Relaxed structures: Fm-3m SrS(100) on P4/nmm BiOF(001)

4 cells of SrS(100) on 5 of BiOF(001), with [01-1] along [120]; the film is strained by −2.1% and −2.1% in the plane and +0.9% along its normal. The learned potential PET-MAD placed the film on the substrate, for up to three pairs of terminations. DFT then relaxed up to 6 Å on each side of the interface, with the rest of the substrate held and the rest of the film rigid, and the same atoms of each slab alone.

The strained slab of Fm-3m SrS(100) alone (24 S and 24 Sr atoms), relaxed in r2SCAN+rVV10:
48
Lattice="3.7289 7.4578 0 -7.4578 3.7289 0 0 0 28.8" pbc="T T F"
S -1.848 3.631 6.829
S -5.577 5.496 6.831
S 0.017 7.359 6.831
S -3.713 9.224 6.828
Sr -0.915 0.834 6.875
Sr -4.644 2.698 6.875
Sr 0.948 4.563 6.876
Sr -2.78 6.426 6.875
Sr -1.85 3.631 9.842
Sr -5.578 5.496 9.841
Sr 0.015 7.36 9.84
Sr -3.714 9.224 9.84
S -0.918 0.835 9.86
S -4.647 2.7 9.86
S 0.946 4.564 9.86
S -2.783 6.429 9.859
Sr -0.918 0.834 12.883
Sr -4.647 2.698 12.883
S -1.85 3.631 12.883
Sr 0.947 4.563 12.883
S -5.579 5.495 12.883
Sr -2.782 6.427 12.883
S 0.015 7.36 12.883
S -3.714 9.224 12.883
S -0.918 0.834 15.923
S -4.647 2.698 15.923
Sr -1.85 3.631 15.923
S 0.947 4.563 15.923
Sr -5.579 5.495 15.923
S -2.782 6.427 15.923
Sr 0.015 7.36 15.923
Sr -3.714 9.224 15.923
S -1.847 3.635 18.946
S -5.576 5.499 18.946
S 0.017 7.364 18.946
S -3.712 9.228 18.946
Sr -0.915 0.837 18.964
Sr -4.644 2.701 18.964
Sr 0.95 4.566 18.964
Sr -2.779 6.43 18.964
Sr -1.847 3.632 21.929
Sr -5.576 5.497 21.929
Sr 0.018 7.361 21.929
Sr -3.711 9.225 21.929
S -0.915 0.836 21.972
S -4.643 2.701 21.972
S 0.95 4.565 21.972
S -2.779 6.43 21.972
